Relaxed structures from a DFT study of Ge on C's site at the intrinsic stacking fault on (111) in C (Fd-3m)

They can include metastable forms, forms that only their symmetry keeps from distorting, and reference structures, such as a clean host or a free molecule. Many lattices were held, and may come from another functional. Learned potentials proposed many of the starting structures, and made any amorphous part.

A periodic cell with the fault and a point defect at one site (263 C and 1 Ge atoms), relaxed in r2SCAN:
264
Lattice="7.5537 -4.3611 0 0 8.7223 0 0 0 22.6721" pbc="T T T"
C 6.294 -2.18 1.503
C 0.001 0 1.501
C 2.518 0 1.505
C 5.035 0 1.501
C 1.259 2.18 1.505
C 3.777 2.18 1.505
C 6.296 2.181 1.503
C 0 4.361 1.503
C 2.518 4.359 1.501
C 5.037 4.361 1.503
C 1.259 6.54 1.503
C 3.777 6.54 1.503
C 5.036 -2.908 2.017
C 1.259 -0.727 2.015
C 3.777 -0.727 2.016
C 6.292 -0.725 2.013
C 0 1.453 2.016
C 2.518 1.453 2.019
C 5.036 1.453 2.016
C 1.259 3.634 2.016
C 3.777 3.634 2.016
C 6.298 3.636 2.013
C 0 5.814 2.017
C 2.518 5.811 2.013
C 6.289 -0.724 3.549
C 6.301 3.637 3.549
C 2.518 5.808 3.548
C 5.036 -2.908 3.557
C 7.552 -2.906 3.554
C 3.777 -0.73 3.554
C 2.518 1.453 3.561
C 5.038 1.455 3.554
C 1.257 3.635 3.554
C 3.78 3.635 3.554
C 0 5.814 3.557
C 1.26 7.992 3.554
C 6.296 -3.633 4.069
C 5.034 -1.454 4.069
C 7.542 -1.447 4.056
C 1.258 0.725 4.071
C 3.779 0.725 4.071
C 6.294 0.728 4.069
C 2.518 2.909 4.071
C 5.048 2.914 4.056
C 1.258 5.085 4.069
C 3.778 5.085 4.069
C 0.003 7.268 4.069
C 2.518 7.254 4.056
C 6.295 -3.631 5.612
C 5.033 -1.456 5.612
C 7.534 -1.442 5.582
C 1.252 0.722 5.612
C 3.784 0.723 5.612
C 6.295 0.73 5.612
C 2.518 2.915 5.612
C 5.056 2.919 5.582
C 1.256 5.085 5.612
C 3.78 5.085 5.611
C 2.518 7.245 5.582
C 0.004 7.266 5.612
C 6.286 -2.177 6.124
C 2.518 -0.047 6.095
C 5.038 -0.002 6.129
C 7.546 0.006 6.124
C 1.218 2.204 6.096
C 3.818 2.204 6.096
C 6.304 2.184 6.124
C 2.518 4.363 6.129
C 5.044 4.367 6.124
C 7.552 4.36 6.129
C 1.258 6.532 6.124
C 3.779 6.531 6.124
C 2.518 -0.212 7.602
C 1.076 2.286 7.602
C 3.96 2.286 7.602
C 6.261 -2.176 7.68
C 5.036 -0.001 7.674
C 7.532 0.027 7.68
C 6.329 2.185 7.68
C 2.518 4.361 7.674
C 5.057 4.388 7.68
C 1.246 6.509 7.68
C 3.79 6.509 7.679
C 0 8.722 7.674
C 5.036 -2.908 8.192
C 7.501 -2.891 8.185
C 3.789 -0.781 8.185
C 6.285 -0.722 8.196
Ge 2.518 1.453 8.191
C 5.088 1.47 8.185
C 6.304 3.64 8.196
C 1.218 3.671 8.185
C 3.817 3.671 8.185
C 0 5.814 8.192
C 2.518 5.803 8.196
C 1.247 7.941 8.185
C 5.036 -2.908 9.743
C 7.549 -2.901 9.748
C 3.774 -0.735 9.748
C 6.289 -0.724 9.744
C 5.041 1.46 9.748
C 1.251 3.635 9.748
C 3.785 3.635 9.748
C 6.301 3.637 9.744
C 0 5.814 9.743
C 2.518 5.808 9.744
C 1.262 7.987 9.748
C 2.518 1.453 9.957
C 6.294 -3.632 10.265
C 5.034 -1.456 10.265
C 7.549 -1.451 10.267
C 1.246 0.719 10.317
C 3.79 0.719 10.317
C 6.295 0.729 10.265
C 2.518 2.922 10.317
C 5.041 2.91 10.267
C 1.257 5.087 10.265
C 3.779 5.087 10.265
C 0.002 7.267 10.265
C 2.518 7.262 10.267
C 2.518 -1.454 11.835
C 5.037 -1.456 11.833
C 6.297 0.726 11.833
C 0 2.907 11.835
C 5.036 2.907 11.835
C 7.553 2.905 11.833
C 1.258 5.09 11.833
C 3.778 5.09 11.833
C 6.292 5.087 11.833
C 1.241 0.716 11.864
C 3.795 0.716 11.864
C 2.518 2.928 11.863
C 5.036 -2.908 12.353
C 7.547 -2.908 12.366
C 3.781 -0.733 12.366
C 6.296 -0.728 12.354
C 2.518 1.454 12.374
C 5.043 1.453 12.366
C 1.256 3.64 12.366
C 3.78 3.64 12.365
C 6.294 3.633 12.354
C 0 5.815 12.353
C 2.518 5.816 12.354
C 1.255 7.99 12.365
C 5.036 -2.907 13.917
C 7.55 -2.906 13.923
C 3.778 -0.731 13.923
C 6.294 -0.726 13.918
C 2.518 1.454 13.926
C 5.04 1.455 13.923
C 1.256 3.637 13.923
C 3.78 3.637 13.923
C 6.296 3.635 13.918
C 0 5.815 13.918
C 2.518 5.814 13.918
C 1.259 7.991 13.923
C 6.294 -3.634 14.437
C 5.037 -1.455 14.437
C 7.552 -1.453 14.438
C 1.258 0.726 14.439
C 3.779 0.726 14.439
C 6.296 0.727 14.437
C 2.518 2.909 14.439
C 5.038 2.909 14.438
C 1.259 5.089 14.437
C 3.778 5.089 14.437
C 0 7.268 14.437
C 2.518 7.267 14.438
C 6.294 -3.635 15.974
C 2.518 -1.454 15.975
C 5.037 -1.454 15.974
C 1.259 0.727 15.975
C 3.778 0.726 15.975
C 6.296 0.727 15.974
C -0.001 2.908 15.974
C 2.518 2.908 15.975
C 5.037 2.908 15.974
C 1.259 5.089 15.974
C 3.777 5.089 15.974
C 0 7.268 15.974
C 3.777 -2.181 16.487
C 6.295 -2.181 16.487
C 0 0 16.487
C 2.518 0 16.487
C 5.037 0 16.487
C 1.259 2.181 16.487
C 3.778 2.181 16.487
C 6.295 2.18 16.487
C 0.001 4.361 16.487
C 2.518 4.362 16.487
C 5.036 4.361 16.487
C 1.259 6.542 16.487
C 3.777 -2.181 18.025
C 6.295 -2.181 18.025
C 0 0 18.025
C 2.518 0 18.025
C 5.037 0 18.025
C 1.259 2.181 18.024
C 3.777 2.181 18.024
C 6.295 2.18 18.025
C 0.001 4.361 18.025
C 2.518 4.361 18.024
C 5.036 4.361 18.025
C 1.259 6.542 18.025
C 5.036 -2.908 18.537
C 1.259 -0.727 18.537
C 3.777 -0.727 18.537
C 6.295 -0.727 18.537
C 0 1.454 18.537
C 2.518 1.454 18.536
C 5.036 1.454 18.537
C 1.259 3.634 18.537
C 3.777 3.634 18.537
C 6.295 3.634 18.537
C 0 5.815 18.537
C 2.518 5.815 18.537
C 5.036 -2.908 20.075
C 1.259 -0.727 20.075
C 3.778 -0.727 20.075
C 6.296 -0.727 20.075
C 0.001 1.453 20.075
C 2.518 1.454 20.074
C 5.036 1.454 20.075
C 1.26 3.634 20.075
C 3.777 3.634 20.075
C 6.295 3.634 20.075
C 0.001 5.815 20.075
C 2.518 5.815 20.075
C 6.295 -3.634 20.587
C 2.519 -1.454 20.587
C 5.036 -1.454 20.587
C 1.26 0.727 20.587
C 3.777 0.727 20.587
C 6.295 0.727 20.587
C 0.001 2.907 20.587
C 2.518 2.907 20.587
C 5.036 2.907 20.587
C 1.26 5.088 20.587
C 3.777 5.088 20.587
C 0.001 7.268 20.587
C 6.295 -3.634 22.125
C 2.518 -1.454 22.125
C 5.036 -1.454 22.125
C 1.26 0.727 22.125
C 3.777 0.727 22.124
C 6.295 0.727 22.124
C 0 2.907 22.125
C 2.518 2.907 22.125
C 5.036 2.907 22.125
C 1.259 5.088 22.125
C 3.777 5.088 22.125
C 0.001 7.268 22.125
C 3.777 -2.181 22.637
C 6.295 -2.181 22.637
C 0.001 0 22.636
C 2.518 0 22.638
C 5.036 0 22.636
C 1.26 2.18 22.638
C 3.777 2.18 22.638
C 6.295 2.18 22.637
C 0 4.361 22.637
C 2.518 4.36 22.636
C 5.036 4.361 22.637
C 1.259 6.541 22.637

A periodic cell with the fault and a point defect at one site (263 C and 1 Ge atoms), relaxed in r2SCAN:
264
Lattice="7.5537 -4.3611 0 0 8.7223 0 0 0 22.6721" pbc="T T T"
C 2.518 -0.21 1.435
C 1.078 2.285 1.435
C 3.959 2.285 1.435
C 6.261 -2.176 1.511
C 0 -0.001 1.505
C 5.037 -0.001 1.505
C 7.533 0.027 1.511
C 6.329 2.185 1.511
C 2.518 4.361 1.505
C 5.057 4.388 1.511
C 1.246 6.509 1.511
C 3.79 6.509 1.511
C 5.036 -2.908 2.024
C 7.502 -2.892 2.016
C 3.789 -0.781 2.016
C 6.286 -0.722 2.026
Ge 2.518 1.453 2.031
C 5.088 1.47 2.016
C 6.305 3.639 2.026
C 1.219 3.671 2.016
C 3.818 3.671 2.016
C 0 5.815 2.024
C 2.518 5.803 2.026
C 1.247 7.941 2.016
C 5.036 -2.908 3.577
C 7.549 -2.902 3.581
C 3.775 -0.735 3.581
C 6.29 -0.724 3.575
C 5.042 1.459 3.581
C 1.252 3.636 3.581
C 3.785 3.636 3.581
C 6.301 3.637 3.575
C 0 5.814 3.577
C 2.518 5.808 3.575
C 1.262 7.987 3.581
C 2.518 1.453 3.802
C 6.295 -3.633 4.094
C 5.035 -1.455 4.094
C 7.549 -1.451 4.094
C 1.244 0.717 4.148
C 3.793 0.717 4.148
C 6.295 0.728 4.094
C 2.518 2.925 4.148
C 5.042 2.91 4.094
C 1.258 5.087 4.094
C 3.779 5.087 4.094
C 0.001 7.267 4.094
C 2.518 7.262 4.094
C 5.038 -1.455 5.641
C 7.552 -1.453 5.64
C 6.297 0.726 5.641
C 5.039 2.909 5.64
C 7.553 2.906 5.641
C 1.259 5.089 5.641
C 3.778 5.089 5.641
C 6.294 5.087 5.641
C 2.518 7.265 5.64
C 1.239 0.714 5.67
C 3.798 0.715 5.67
C 2.518 2.931 5.67
C 3.778 -2.181 6.153
C 6.295 -2.182 6.153
C 2.518 -0.006 6.164
C 5.045 -0.006 6.17
C 1.255 2.183 6.164
C 3.782 2.183 6.164
C 6.296 2.179 6.153
C 0.001 4.362 6.153
C 2.518 4.372 6.17
C 5.036 4.362 6.153
C 7.545 4.355 6.17
C 1.258 6.541 6.153
C 3.778 -2.181 7.696
C 6.295 -2.181 7.696
C 2.518 -0.003 7.7
C 5.042 -0.004 7.703
C 1.257 2.182 7.7
C 3.78 2.182 7.7
C 6.295 2.18 7.696
C 0.001 4.361 7.696
C 2.518 4.368 7.703
C 5.036 4.361 7.696
C 7.548 4.357 7.703
C 1.259 6.542 7.696
C 5.036 -2.908 8.208
C 7.552 -2.908 8.212
C 3.779 -0.728 8.211
C 6.298 -0.729 8.213
C 2.518 1.453 8.209
C 5.038 1.453 8.212
C 1.259 3.636 8.211
C 3.778 3.636 8.212
C 6.293 3.632 8.213
C 0 5.814 8.208
C 2.518 5.818 8.213
C 1.258 7.994 8.212
C 5.036 -2.908 9.747
C 3.778 -0.728 9.748
C 6.297 -0.728 9.749
C 0 1.453 9.748
C 2.518 1.453 9.747
C 5.037 1.453 9.748
C 1.259 3.635 9.748
C 3.777 3.635 9.748
C 6.293 3.633 9.748
C 0 5.814 9.747
C 2.518 5.816 9.749
C 1.259 7.994 9.748
C 2.518 -1.454 10.265
C 5.037 -1.454 10.265
C 1.259 0.726 10.264
C 3.777 0.726 10.264
C 6.296 0.726 10.265
C 0.001 2.907 10.266
C 2.518 2.907 10.264
C 5.036 2.907 10.265
C 1.259 5.088 10.265
C 3.777 5.088 10.264
C 6.294 5.087 10.265
C 0 7.268 10.265
C 6.295 -3.635 11.825
C 2.518 -1.454 11.825
C 5.036 -1.454 11.825
C 1.259 0.726 11.824
C 3.777 0.726 11.824
C 6.295 0.726 11.824
C 0.001 2.907 11.825
C 2.518 2.907 11.824
C 5.036 2.907 11.825
C 1.259 5.088 11.824
C 3.777 5.088 11.824
C 0 7.268 11.824
C 5.036 -2.908 12.345
C 1.259 -0.727 12.345
C 3.777 -0.727 12.345
C 6.295 -0.727 12.345
C 0 1.453 12.345
C 2.518 1.453 12.345
C 5.036 1.453 12.345
C 1.259 3.634 12.345
C 3.777 3.634 12.345
C 6.295 3.634 12.345
C 0 5.814 12.345
C 2.518 5.815 12.345
C 5.036 -2.908 13.905
C 1.259 -0.727 13.904
C 3.777 -0.727 13.905
C 6.295 -0.727 13.905
C 0 1.453 13.905
C 2.518 1.453 13.904
C 5.036 1.453 13.905
C 1.259 3.634 13.905
C 3.777 3.634 13.905
C 6.295 3.634 13.905
C 0 5.814 13.905
C 2.518 5.814 13.905
C 6.295 -3.635 14.421
C 2.518 -1.454 14.422
C 5.036 -1.454 14.422
C 1.259 0.726 14.421
C 3.777 0.726 14.421
C 6.295 0.726 14.421
C 0 2.907 14.422
C 2.518 2.907 14.421
C 5.036 2.907 14.422
C 1.259 5.087 14.421
C 3.777 5.088 14.421
C 0 7.268 14.421
C 6.295 -3.635 15.958
C 2.518 -1.454 15.958
C 5.036 -1.454 15.958
C 1.259 0.726 15.958
C 3.776 0.726 15.957
C 6.295 0.726 15.958
C 0 2.907 15.958
C 2.518 2.907 15.957
C 5.036 2.907 15.958
C 1.259 5.087 15.958
C 3.777 5.087 15.958
C 0 7.268 15.957
C 3.777 -2.181 16.47
C 6.295 -2.181 16.47
C 0.001 0 16.47
C 2.518 0 16.471
C 5.035 0 16.469
C 1.259 2.18 16.471
C 3.777 2.18 16.471
C 6.295 2.18 16.47
C 0 4.361 16.47
C 2.518 4.36 16.469
C 5.036 4.361 16.47
C 1.259 6.541 16.47
C 6.294 -2.181 18.008
C 0.001 0 18.006
C 2.518 -0.001 18.009
C 5.035 0 18.006
C 7.553 0 18.008
C 1.259 2.18 18.009
C 3.777 2.18 18.009
C 6.296 2.18 18.008
C 2.518 4.359 18.006
C 5.037 4.361 18.008
C 1.259 6.54 18.008
C 3.777 6.54 18.008
C 5.036 -2.908 18.521
C 1.259 -0.728 18.52
C 3.777 -0.728 18.52
C 6.291 -0.725 18.517
C 0 1.453 18.52
C 2.518 1.453 18.523
C 5.036 1.453 18.52
C 1.259 3.634 18.52
C 3.777 3.634 18.52
C 6.298 3.636 18.517
C 0 5.814 18.521
C 2.518 5.81 18.517
C 5.036 -2.908 20.06
C 7.552 -2.906 20.058
C 3.776 -0.73 20.058
C 6.289 -0.724 20.052
C 2.518 1.453 20.065
C 5.038 1.455 20.058
C 1.257 3.634 20.058
C 3.779 3.635 20.058
C 6.301 3.637 20.052
C 0 5.814 20.06
C 2.518 5.808 20.052
C 1.26 7.992 20.058
C 6.296 -3.633 20.572
C 5.034 -1.454 20.572
C 7.542 -1.447 20.56
C 1.258 0.726 20.575
C 3.779 0.726 20.575
C 6.294 0.728 20.572
C 2.518 2.909 20.575
C 5.048 2.914 20.56
C 1.258 5.085 20.572
C 3.778 5.086 20.572
C 0.002 7.268 20.572
C 2.518 7.254 20.56
C 6.295 -3.631 22.114
C 5.033 -1.456 22.115
C 7.534 -1.443 22.087
C 1.253 0.723 22.116
C 3.784 0.723 22.116
C 6.295 0.73 22.115
C 2.518 2.915 22.116
C 5.056 2.918 22.086
C 1.256 5.085 22.114
C 3.78 5.085 22.115
C 2.518 7.245 22.086
C 0.004 7.267 22.115
C 6.286 -2.178 22.628
C 2.518 -0.047 22.6
C 5.038 -0.001 22.632
C 7.547 0.006 22.628
C 1.219 2.203 22.6
C 3.817 2.203 22.6
C 6.304 2.183 22.628
C 2.518 4.363 22.632
C 5.044 4.367 22.628
C 7.552 4.36 22.632
C 1.258 6.532 22.628
C 3.779 6.532 22.628

A periodic cell with the fault and a point defect at one site (263 C and 1 Ge atoms), relaxed in r2SCAN:
264
Lattice="7.5537 -4.3611 0 0 8.7223 0 0 0 22.6721" pbc="T T T"
C 3.772 -2.178 1.519
C 6.287 -2.178 1.524
C 2.524 0.006 1.524
C 5.036 0 1.52
C 1.267 2.183 1.524
C 3.782 2.184 1.519
C 6.297 2.173 1.524
C 0 4.355 1.519
C 2.518 4.361 1.52
C 5.03 4.367 1.524
C 1.257 6.534 1.524
C 0 0 1.746
C 5.031 -2.905 2.037
C 3.777 -0.726 2.037
C 6.294 -0.727 2.038
C 2.523 1.457 2.037
C 5.037 1.453 2.037
C 1.26 3.634 2.037
C 3.777 3.636 2.038
C 0 5.809 2.037
C 2.517 5.814 2.037
C 1.275 -0.736 2.092
C 0 1.472 2.092
C 6.279 3.625 2.092
C 5.034 -2.906 3.583
C 1.28 -0.739 3.614
C 3.779 -0.728 3.585
C 6.295 -0.725 3.585
C 0 1.478 3.614
C 2.521 1.455 3.584
C 5.035 1.453 3.584
C 1.259 3.636 3.584
C 3.775 3.634 3.585
C 6.274 3.622 3.614
C 0 5.812 3.584
C 2.519 5.814 3.584
C 6.29 -3.631 4.108
C 2.527 -1.459 4.114
C 5.036 -1.453 4.097
C 1.264 0.73 4.108
C 3.778 0.726 4.097
C 6.294 0.727 4.097
C 0 2.918 4.114
C 2.518 2.908 4.097
C 5.027 2.902 4.114
C 1.26 5.088 4.097
C 3.776 5.087 4.097
C 0 7.263 4.108
C 6.293 -3.633 5.644
C 2.524 -1.457 5.647
C 5.037 -1.454 5.639
C 1.262 0.728 5.644
C 3.777 0.726 5.639
C 6.295 0.727 5.639
C 0 2.914 5.647
C 2.518 2.908 5.639
C 5.03 2.904 5.647
C 1.26 5.088 5.639
C 3.777 5.088 5.639
C 0 7.266 5.643
C 3.78 -2.182 6.156
C 6.295 -2.178 6.155
C 0 0 6.153
C 2.52 -0.001 6.155
C 5.036 0 6.152
C 1.26 2.183 6.155
C 3.775 2.179 6.156
C 6.293 2.179 6.155
C 0 4.364 6.156
C 2.518 4.361 6.152
C 5.034 4.361 6.155
C 1.261 6.54 6.155
C 3.779 -2.182 7.694
C 6.295 -2.18 7.693
C 0.001 0 7.692
C 2.519 0 7.693
C 5.036 0 7.692
C 1.26 2.181 7.693
C 3.776 2.18 7.694
C 6.295 2.18 7.693
C 0.001 4.363 7.694
C 2.519 4.361 7.692
C 5.036 4.361 7.693
C 1.26 6.541 7.693
C 5.037 -2.908 8.207
C 1.26 -0.727 8.205
C 3.778 -0.727 8.206
C 6.295 -0.726 8.206
C 0.001 1.454 8.205
C 2.518 1.454 8.207
C 5.036 1.453 8.206
C 1.26 3.635 8.206
C 3.777 3.634 8.206
C 6.295 3.634 8.205
C 0 5.815 8.207
C 2.519 5.815 8.206
C 5.037 -2.908 9.743
C 1.26 -0.727 9.742
C 3.778 -0.727 9.742
C 6.295 -0.726 9.743
C 0.001 1.454 9.742
C 2.518 1.454 9.743
C 5.036 1.454 9.743
C 1.26 3.635 9.742
C 3.777 3.634 9.743
C 6.295 3.634 9.742
C 0.001 5.815 9.743
C 2.519 5.815 9.742
C 6.296 -3.634 10.259
C 2.519 -1.454 10.259
C 5.037 -1.454 10.26
C 1.26 0.727 10.259
C 3.777 0.727 10.26
C 6.295 0.727 10.26
C 0.001 2.908 10.259
C 2.518 2.908 10.259
C 5.036 2.907 10.259
C 1.26 5.088 10.259
C 3.778 5.088 10.259
C 0.001 7.269 10.259
C 6.296 -3.634 11.819
C 2.519 -1.454 11.819
C 5.037 -1.454 11.819
C 1.26 0.727 11.819
C 3.778 0.727 11.819
C 6.296 0.727 11.819
C 0.001 2.907 11.819
C 2.519 2.908 11.819
C 5.037 2.908 11.819
C 1.26 5.088 11.819
C 3.778 5.088 11.819
C 0.001 7.269 11.819
C 5.037 -2.907 12.34
C 1.26 -0.727 12.34
C 3.778 -0.727 12.34
C 6.296 -0.727 12.34
C 0.001 1.454 12.34
C 2.519 1.454 12.34
C 5.037 1.454 12.34
C 1.26 3.634 12.34
C 3.778 3.634 12.34
C 6.296 3.634 12.34
C 0.001 5.815 12.34
C 2.519 5.815 12.34
C 5.037 -2.907 13.9
C 1.26 -0.726 13.899
C 3.778 -0.727 13.899
C 6.296 -0.727 13.899
C 0.001 1.454 13.899
C 2.519 1.454 13.9
C 5.037 1.454 13.899
C 1.26 3.634 13.899
C 3.778 3.634 13.899
C 6.296 3.635 13.899
C 0.001 5.815 13.9
C 2.519 5.815 13.899
C 6.296 -3.634 14.417
C 2.518 -1.453 14.415
C 5.037 -1.453 14.416
C 1.26 0.727 14.417
C 3.778 0.727 14.416
C 6.296 0.727 14.416
C 0.001 2.907 14.415
C 2.519 2.908 14.416
C 5.038 2.908 14.415
C 1.26 5.088 14.416
C 3.778 5.088 14.416
C 0.001 7.269 14.417
C 6.296 -3.634 15.954
C 2.517 -1.453 15.951
C 5.036 -1.453 15.953
C 1.26 0.727 15.954
C 3.778 0.727 15.953
C 6.296 0.726 15.952
C 0.001 2.906 15.951
C 2.519 2.908 15.953
C 5.038 2.908 15.951
C 1.26 5.087 15.953
C 3.777 5.089 15.953
C 0.001 7.269 15.954
C 3.774 -2.179 16.462
C 6.296 -2.181 16.465
C 0.001 0 16.469
C 2.519 0 16.465
C 5.037 0 16.466
C 1.26 2.181 16.465
C 3.781 2.182 16.462
C 6.296 2.18 16.465
C 0.001 4.357 16.462
C 2.519 4.361 16.466
C 5.037 4.361 16.465
C 1.26 6.542 16.465
C 3.772 -2.177 17.997
C 6.293 -2.18 18.003
C 0.001 0 18.009
C 2.521 0.002 18.003
C 5.036 0 18.005
C 1.262 2.181 18.003
C 3.783 2.184 17.997
C 6.296 2.178 18.003
C 0.001 4.355 17.997
C 2.519 4.361 18.005
C 5.035 4.363 18.003
C 1.259 6.539 18.003
C 5.024 -2.9 18.505
C 1.261 -0.728 18.519
C 3.776 -0.725 18.517
C 6.295 -0.729 18.516
C 0.001 1.455 18.52
C 2.53 1.461 18.505
C 5.039 1.454 18.516
C 1.26 3.632 18.517
C 3.779 3.636 18.517
C 6.294 3.634 18.52
C 0.001 5.801 18.505
C 2.516 5.815 18.517
C 5.016 -2.896 20.031
C 2.538 1.465 20.031
C 0 5.792 20.031
C 1.266 -0.731 20.06
C 3.777 -0.723 20.059
C 6.292 -0.729 20.059
C 0 1.461 20.06
C 5.039 1.452 20.058
C 1.262 3.632 20.059
C 3.778 3.638 20.059
C 6.288 3.631 20.06
C 2.515 5.813 20.059
C 6.255 -3.611 20.545
C 1.299 0.75 20.545
C 0 7.223 20.545
C 2.52 -1.455 20.576
C 5.029 -1.447 20.571
C 3.786 0.73 20.571
C 6.293 0.717 20.572
C 0 2.91 20.576
C 2.526 2.914 20.571
C 5.034 2.906 20.576
C 1.261 5.079 20.572
C 3.768 5.091 20.572
C 6.113 -3.529 22.051
C 2.519 -1.454 22.12
C 5.015 -1.427 22.127
C 3.811 0.732 22.127
C 6.282 0.695 22.127
C 1.441 0.832 22.051
C 0 2.908 22.12
C 2.539 2.935 22.127
C 5.036 2.907 22.12
C 1.272 5.056 22.127
C 3.743 5.093 22.127
C 0 7.059 22.051
C 3.768 -2.175 22.642
C 6.255 -2.143 22.632
Ge 0 0 22.647
C 2.57 0.016 22.632
C 5.036 0 22.64
C 6.283 2.127 22.632
C 1.299 2.218 22.632
C 3.787 2.186 22.642
C 0 4.35 22.642
C 2.518 4.361 22.64
C 4.983 4.377 22.632
C 1.271 6.488 22.632
